Relaxed structures: Fm-3m CaF2(110) on Pnma Bi2S3(100)

2 cells of CaF2(110) on 1 of Bi2S3(100), with [1-10] along [010]; the film is strained by +3.9% and +2.3% in the plane and −2.9% along its normal. The learned potential PET-MAD placed the film on the substrate, for up to three pairs of terminations. DFT then relaxed up to 6 Å on each side of the interface, with the rest of the substrate held and the rest of the film rigid, and the same atoms of each slab alone.

The interface (16 Bi, 20 Ca, 40 F and 24 S atoms), relaxed in r2SCAN+rVV10:
100
Lattice="3.9862 0 0 0 11.1017 0 0 0 56" pbc="T T F"
S 0.989 2.112 7.506
Bi 2.981 0.486 8.264
S 2.98 5.05 8.464
S 0.99 9.658 9.485
Bi 0.987 3.841 9.678
Bi 2.984 7.551 10.252
S 2.982 1.465 10.608
S 0.989 6.193 11.434
Bi 0.99 10.809 11.839
S 2.984 9.006 12.483
S 0.997 3.408 13.298
Bi 2.99 5.189 13.911
S 2.99 0.631 14.348
S 0.997 6.979 15.179
Bi 0.997 1.936 15.57
Bi 2.99 9.166 15.902
S 2.99 4.123 16.293
S 0.997 10.471 17.125
Bi 0.997 5.913 17.561
S 2.99 7.694 18.174
S 0.997 2.143 18.987
Bi 2.99 0.362 19.601
S 2.99 4.92 20.037
S 0.997 9.674 20.869
Bi 0.997 3.615 21.26
Bi 2.99 7.487 21.591
S 2.99 1.428 21.983
S 0.997 6.182 22.814
Bi 0.997 10.739 23.251
S 2.99 8.958 23.864
S 1.099 3.478 24.684
Bi 3.125 5.286 25.399
S 3.079 0.729 25.634
S 1.094 6.927 26.601
Bi 1.083 2.045 26.882
Bi 3.087 9.43 27.149
S 3.09 4.089 27.795
S 1.095 10.547 28.481
Bi 1.088 6.049 29.068
S 3.084 7.758 29.341
F 1.069 4.354 31.506
F 1.062 1.761 31.738
F 1.085 7.178 31.712
Ca 3.058 2.979 31.8
Ca 3.037 8.639 31.946
F 1.05 9.813 31.913
F 3.062 4.424 33.516
Ca 1.071 5.797 33.498
Ca 1.059 0.268 33.555
F 3.055 1.645 33.598
F 3.068 7.152 33.633
F 3.049 10.062 33.705
F 1.068 4.399 35.413
F 1.07 7.196 35.441
F 1.064 1.679 35.454
Ca 3.059 3.035 35.464
Ca 3.06 8.583 35.492
F 1.062 9.938 35.481
Ca 1.066 0.257 37.316
F 3.06 1.621 37.317
F 3.06 4.443 37.316
Ca 1.066 5.808 37.316
F 3.06 7.172 37.317
F 3.06 9.994 37.316
F 1.067 1.668 39.179
Ca 3.059 3.032 39.18
F 1.067 4.397 39.18
F 1.067 7.219 39.179
Ca 3.059 8.583 39.18
F 1.067 9.948 39.18
Ca 1.066 0.257 41.043
F 3.06 1.621 41.044
F 3.06 4.443 41.043
Ca 1.066 5.808 41.043
F 3.06 7.172 41.044
F 3.06 9.994 41.043
F 1.067 1.668 42.907
Ca 3.059 3.032 42.907
F 1.067 4.397 42.907
F 1.067 7.219 42.907
Ca 3.059 8.583 42.907
F 1.067 9.948 42.907
Ca 1.066 0.257 44.74
Ca 1.066 5.808 44.74
F 3.06 1.625 44.781
F 3.061 4.44 44.782
F 3.06 7.175 44.781
F 3.061 9.991 44.782
F 1.071 1.676 46.609
F 1.07 4.388 46.61
F 1.071 7.227 46.609
F 1.07 9.939 46.61
Ca 3.061 3.032 46.723
Ca 3.061 8.583 46.723
Ca 1.069 0.256 48.329
Ca 1.069 5.807 48.329
F 3.063 1.539 48.506
F 3.062 4.524 48.513
F 3.063 7.09 48.506
F 3.062 10.074 48.513

The strained slab of Fm-3m CaF2(110) alone (20 Ca and 40 F atoms), relaxed in r2SCAN+rVV10:
60
Lattice="3.9862 0 0 0 11.1017 0 0 0 30.24" pbc="T T F"
F 1.067 1.741 6.739
F 1.067 4.314 6.74
F 1.067 7.292 6.739
F 1.066 9.865 6.74
Ca 3.06 3.027 6.897
Ca 3.061 8.578 6.897
Ca 1.066 0.252 8.515
Ca 1.066 5.803 8.515
F 3.059 1.61 8.62
F 3.059 4.445 8.621
F 3.06 7.161 8.62
F 3.059 9.996 8.62
F 1.066 1.66 10.453
Ca 3.058 3.027 10.49
F 1.066 4.394 10.453
F 1.066 7.211 10.453
Ca 3.059 8.578 10.49
F 1.066 9.945 10.453
Ca 1.065 0.251 12.325
F 3.058 1.616 12.325
F 3.059 4.438 12.325
Ca 1.065 5.802 12.325
F 3.058 7.167 12.325
F 3.059 9.989 12.325
F 1.065 1.663 14.188
Ca 3.058 3.027 14.188
F 1.065 4.391 14.189
F 1.065 7.213 14.188
Ca 3.058 8.578 14.188
F 1.065 9.942 14.189
Ca 1.065 0.251 16.052
F 3.058 1.616 16.052
F 3.059 4.438 16.052
Ca 1.065 5.802 16.052
F 3.058 7.167 16.052
F 3.059 9.989 16.052
F 1.065 1.663 17.915
Ca 3.058 3.027 17.915
F 1.065 4.391 17.916
F 1.065 7.213 17.915
Ca 3.058 8.578 17.915
F 1.065 9.942 17.916
Ca 1.065 0.251 19.749
Ca 1.065 5.802 19.749
F 3.059 1.619 19.79
F 3.059 4.434 19.79
F 3.059 7.17 19.79
F 3.059 9.985 19.79
F 1.069 1.671 21.617
F 1.069 4.383 21.619
F 1.069 7.222 21.617
F 1.069 9.934 21.619
Ca 3.06 3.027 21.732
Ca 3.06 8.578 21.732
Ca 1.067 0.251 23.338
Ca 1.067 5.802 23.338
F 3.061 1.534 23.514
F 3.061 4.518 23.521
F 3.061 7.085 23.514
F 3.061 10.069 23.521
